Relaxed structures: Fm-3m YP(100) on P63/mmc MgMoN2(10-12)

4 cells of YP(100) on 2 of MgMoN2(10-12), with [001] along [1-210]; the film is strained by +2.7% and +2.5% in the plane and −0.5% along its normal. The learned potential PET-MAD placed the film on the substrate, for up to three pairs of terminations. DFT then relaxed up to 6 Å on each side of the interface, with the rest of the substrate held and the rest of the film rigid, and the same atoms of each slab alone.

The interface (40 Mg, 40 Mo, 80 N, 20 P and 20 Y atoms), relaxed in r2SCAN+rVV10:
200
Lattice="5.8126 0 0 0 11.6483 0 0 0 50.4" pbc="T T F"
N 1.452 8.853 7.41
N 4.358 8.853 7.41
N 0 0.19 8.389
N 2.906 0.19 8.389
Mo 1.456 10.308 8.4
Mo 4.362 10.308 8.4
Mg 0 7.703 8.475
Mg 2.906 7.703 8.475
Mg 1.454 1.771 8.561
Mg 4.36 1.771 8.561
N 0.001 3.385 8.753
N 2.908 3.385 8.753
Mo 1.46 4.795 9.174
Mo 4.366 4.795 9.174
N 0 9.605 9.726
N 2.907 9.605 9.726
N 1.455 6.783 9.88
N 4.362 6.783 9.88
Mo 0.002 11.52 10.619
Mo 2.908 11.52 10.619
N 1.455 1.378 10.751
N 4.362 1.378 10.751
Mg 0.003 2.894 10.917
Mg 2.909 2.894 10.917
Mg 1.454 8.72 10.935
Mg 4.361 8.72 10.935
N 1.455 4.501 11.105
N 4.361 4.501 11.105
Mo 0.002 6.049 11.278
Mo 2.908 6.049 11.278
N 1.453 10.711 11.902
N 4.359 10.711 11.902
N 0.001 7.923 12.258
N 2.908 7.923 12.258
Mo 1.453 0.941 12.818
Mo 4.359 0.941 12.818
N 0 2.469 13.007
N 2.906 2.469 13.007
Mg 1.453 4.035 13.187
Mg 4.359 4.035 13.187
Mg 0 9.859 13.187
Mg 2.906 9.859 13.187
N 0 5.6 13.367
N 2.906 5.6 13.367
Mo 1.453 7.128 13.565
Mo 4.359 7.128 13.565
N 0 0.138 14.124
N 2.906 0.138 14.124
N 1.453 9.018 14.52
N 4.359 9.018 14.52
Mo 0 2.029 15.079
Mo 2.906 2.029 15.079
N 1.453 3.557 15.277
N 4.359 3.557 15.277
Mg 0 5.122 15.457
Mg 2.906 5.122 15.457
Mg 1.453 10.946 15.457
Mg 4.359 10.946 15.457
N 1.453 6.688 15.637
N 4.359 6.688 15.637
Mo 0 8.216 15.835
Mo 2.906 8.216 15.835
N 1.453 1.226 16.394
N 4.359 1.226 16.394
N 0 10.106 16.79
N 2.906 10.106 16.79
Mo 1.453 3.116 17.348
Mo 4.359 3.116 17.348
N 0 4.644 17.546
N 2.906 4.644 17.546
Mg 0 0.386 17.727
Mg 2.906 0.386 17.727
Mg 1.453 6.21 17.727
Mg 4.359 6.21 17.727
N 0 7.775 17.907
N 2.906 7.775 17.907
Mo 1.453 9.303 18.105
Mo 4.359 9.303 18.105
N 0 2.314 18.663
N 2.906 2.314 18.663
N 1.453 11.194 19.06
N 4.359 11.194 19.06
Mo 0 4.204 19.618
Mo 2.906 4.204 19.618
N 1.453 5.732 19.816
N 4.359 5.732 19.816
Mg 1.453 1.473 19.996
Mg 4.359 1.473 19.996
Mg 0 7.298 19.996
Mg 2.906 7.298 19.996
N 1.453 8.863 20.177
N 4.359 8.863 20.177
Mo 0 10.391 20.375
Mo 2.906 10.391 20.375
N 1.453 3.401 20.933
N 4.359 3.401 20.933
N 0 0.633 21.329
N 2.906 0.633 21.329
Mo 1.453 5.292 21.888
Mo 4.359 5.292 21.888
N 0 6.82 22.086
N 2.906 6.82 22.086
Mg 0 2.561 22.266
Mg 2.906 2.561 22.266
Mg 1.453 8.385 22.266
Mg 4.359 8.385 22.266
N 0 9.951 22.446
N 2.906 9.951 22.446
Mo 1.453 11.479 22.644
Mo 4.359 11.479 22.644
N 0 4.489 23.203
N 2.906 4.489 23.203
N 1.453 1.721 23.599
N 4.359 1.721 23.599
Mo 0 6.38 24.158
Mo 2.906 6.38 24.158
N 1.453 7.908 24.356
N 4.359 7.908 24.356
Mg 1.453 3.649 24.536
Mg 4.359 3.649 24.536
Mg 0 9.473 24.536
Mg 2.906 9.473 24.536
N 1.453 11.037 24.709
N 4.359 11.042 24.715
Mo 0.003 0.915 24.904
Mo 2.903 0.915 24.904
N 1.453 5.585 25.479
N 4.359 5.58 25.474
N 0.011 2.806 25.857
N 2.894 2.806 25.857
Mo 1.453 7.474 26.442
Mo 4.359 7.469 26.436
N 2.908 8.999 26.631
N 5.81 8.999 26.631
Mg 2.909 4.739 26.81
Mg 5.809 4.739 26.81
Mg 1.453 10.557 26.794
Mg 4.359 10.579 26.845
N 0.008 0.474 26.97
N 2.898 0.474 26.97
Mo 4.359 2.009 27.133
Mo 1.453 1.99 27.178
N 2.932 6.693 27.769
N 5.786 6.693 27.769
N 1.453 3.863 28.129
N 4.359 3.897 28.145
Mo 2.925 8.613 28.674
Mo 5.793 8.613 28.674
N 1.452 9.994 28.89
Mg 1.453 5.916 28.989
N 4.359 10.152 29.035
N 4.359 1.525 29.085
Mg 4.359 5.882 29.139
Mg 0.035 11.621 29.111
Mg 2.869 11.621 29.111
N 1.452 1.528 29.306
Mo 2.932 3.024 29.402
Mo 5.786 3.024 29.402
N 0.117 4.976 30.354
N 2.788 4.975 30.355
P 4.358 7.787 31.047
P 1.452 4.376 31.175
Y 1.451 7.981 31.62
P 4.357 1.956 31.674
Y 4.358 10.499 31.749
P 1.451 10.638 31.804
Y 1.451 1.618 31.888
Y 4.359 4.727 31.941
P 1.45 7.638 34.426
P 4.356 10.571 34.532
P 1.45 1.886 34.595
Y 4.356 1.861 34.594
P 4.356 4.808 34.626
Y 4.357 7.697 34.595
Y 1.45 10.587 34.6
Y 1.45 4.772 34.656
Y 1.45 1.863 37.376
P 4.356 1.863 37.376
P 1.45 4.775 37.376
Y 4.356 4.775 37.376
Y 1.45 7.687 37.376
P 4.356 7.687 37.376
P 1.45 10.599 37.376
Y 4.356 10.599 37.376
P 1.45 1.865 40.179
Y 4.36 1.864 40.21
Y 1.454 4.776 40.21
P 4.356 4.777 40.179
P 1.45 7.689 40.179
Y 4.36 7.688 40.21
Y 1.454 10.601 40.21
P 4.356 10.601 40.179
Y 1.453 1.864 42.912
Y 4.359 4.776 42.912
Y 1.453 7.688 42.912
Y 4.359 10.6 42.912
P 4.361 1.865 43.032
P 1.454 4.777 43.032
P 4.361 7.689 43.032
P 1.454 10.601 43.032

The strained slab of Fm-3m YP(100) alone (20 P and 20 Y atoms), relaxed in r2SCAN+rVV10:
40
Lattice="5.8126 0 0 0 11.6483 0 0 0 25.6" pbc="T T F"
P 4.354 1.834 7.145
P 1.448 4.746 7.145
P 4.354 7.658 7.145
P 1.448 10.57 7.145
Y 1.448 1.833 7.267
Y 4.354 4.745 7.267
Y 1.448 7.657 7.267
Y 4.354 10.569 7.267
P 1.447 1.833 9.994
Y 4.354 1.833 9.976
Y 1.447 4.745 9.976
P 4.353 4.745 9.994
P 1.447 7.657 9.994
Y 4.354 7.657 9.976
Y 1.447 10.569 9.976
P 4.353 10.569 9.994
Y 1.447 1.832 12.8
P 4.353 1.832 12.8
P 1.447 4.745 12.8
Y 4.353 4.745 12.8
Y 1.447 7.657 12.8
P 4.353 7.657 12.8
P 1.447 10.569 12.8
Y 4.353 10.569 12.8
P 1.446 1.835 15.604
Y 4.356 1.834 15.635
Y 1.45 4.746 15.635
P 4.352 4.747 15.604
P 1.446 7.659 15.604
Y 4.356 7.658 15.635
Y 1.45 10.57 15.635
P 4.352 10.571 15.604
Y 1.45 1.834 18.336
Y 4.356 4.746 18.336
Y 1.45 7.658 18.336
Y 4.356 10.57 18.336
P 4.357 1.835 18.457
P 1.451 4.747 18.457
P 4.357 7.659 18.457
P 1.451 10.571 18.457
